Relaxed structures: P4/nmm LaOCl(001) on Pm-3m KMgF3(100)

1 cell of LaOCl(001) on 1 of KMgF3(100), with [010] along [010]; the film is strained by −3.6% and −3.6% in the plane and +4.5% along its normal. The learned potential PET-MAD placed the film on the substrate, for up to three pairs of terminations. DFT then relaxed up to 6 Å on each side of the interface, with the rest of the substrate held and the rest of the film rigid, and the same atoms of each slab alone.

The interface (6 Cl, 15 F, 5 K, 6 La, 5 Mg and 6 O atoms), relaxed in r2SCAN+rVV10:
43
Lattice="3.95 0 0 0 3.95 0 0 0 53.76" pbc="T T F"
F 1.971 1.975 6.789
K 3.949 3.949 6.864
F 1.974 0 8.785
Mg 1.972 1.975 8.768
F 3.948 1.975 8.784
F 1.973 1.975 10.761
K 3.947 3.946 10.773
F 1.975 0 12.747
F 0 1.975 12.747
Mg 1.975 1.975 12.747
K 0 0 14.722
F 1.975 1.975 14.722
F 1.975 0 16.697
F 0 1.975 16.697
Mg 1.975 1.975 16.697
K 0 0 18.672
F 1.975 1.975 18.672
Mg 1.977 1.978 20.648
F 1.977 0.003 20.657
F 0.002 1.978 20.657
F 1.977 1.981 22.627
K 0.005 0.005 22.68
Mg 1.979 1.984 24.569
F 1.977 0.01 24.657
F 0.004 1.982 24.658
Cl 1.991 2.016 27.202
La 0.018 0.044 28.554
O 1.994 0.046 29.833
O 0.019 2.02 29.833
La 1.994 2.021 31.111
Cl 0.019 0.047 32.492
Cl 1.994 2.023 34.37
La 0.019 0.048 35.748
O 1.994 0.048 37.027
O 0.019 2.023 37.029
La 1.994 2.023 38.308
Cl 0.019 0.047 39.687
Cl 1.994 2.023 41.566
La 0.021 0.049 42.961
O 2 0.049 44.235
O 0.024 2.024 44.237
La 1.996 2.023 45.515
Cl 0.021 0.05 46.981

The strained slab of P4/nmm LaOCl(001) alone (6 Cl, 6 La and 6 O atoms), relaxed in r2SCAN+rVV10:
18
Lattice="3.95 0 0 0 3.95 0 0 0 33.6" pbc="T T F"
Cl 1.995 2.031 6.845
La 0.021 0.055 8.314
O 1.997 0.055 9.591
O 0.022 2.03 9.593
La 1.996 2.03 10.869
Cl 0.02 0.054 12.265
Cl 1.995 2.03 14.144
La 0.019 0.055 15.522
O 1.994 0.056 16.8
O 0.02 2.03 16.803
La 1.994 2.03 18.081
Cl 0.02 0.054 19.46
Cl 1.995 2.03 21.339
La 0.022 0.056 22.734
O 2 0.057 24.009
O 0.025 2.031 24.011
La 1.997 2.031 25.289
Cl 0.021 0.057 26.755

The interface (6 Cl, 15 F, 5 K, 6 La, 5 Mg and 6 O atoms), relaxed in r2SCAN+rVV10:
43
Lattice="3.95 0 0 0 3.95 0 0 0 53.76" pbc="T T F"
F 3.947 1.976 6.548
F 1.966 3.95 6.547
Mg 1.971 1.976 6.657
K 3.947 3.949 8.541
F 1.974 1.975 8.596
F 1.971 0.001 10.569
Mg 1.976 1.976 10.577
F 3.948 1.975 10.568
K 0 0 12.557
F 1.975 1.975 12.557
F 1.975 0 14.532
F 0 1.975 14.532
Mg 1.975 1.975 14.532
K 0 0 16.507
F 1.975 1.975 16.507
F 1.975 0 18.482
F 0 1.975 18.482
Mg 1.975 1.975 18.482
F 1.977 1.974 20.471
K 0.003 3.949 20.451
F 0.005 1.972 22.437
F 1.98 3.947 22.437
Mg 1.98 1.972 22.468
K 0.004 3.946 24.305
F 1.983 1.97 24.455
Cl 0.058 3.905 27.387
La 2.033 1.929 28.78
O 0.059 1.929 30.063
O 2.034 3.904 30.062
La 0.059 3.904 31.337
Cl 2.034 1.929 32.725
Cl 0.06 3.905 34.604
La 2.034 1.93 35.982
O 0.059 1.93 37.26
O 2.034 3.905 37.263
La 0.059 3.904 38.541
Cl 2.034 1.929 39.921
Cl 0.06 3.905 41.799
La 2.037 1.931 43.194
O 0.065 1.931 44.469
O 2.04 3.906 44.471
La 0.061 3.905 45.749
Cl 2.036 1.932 47.215
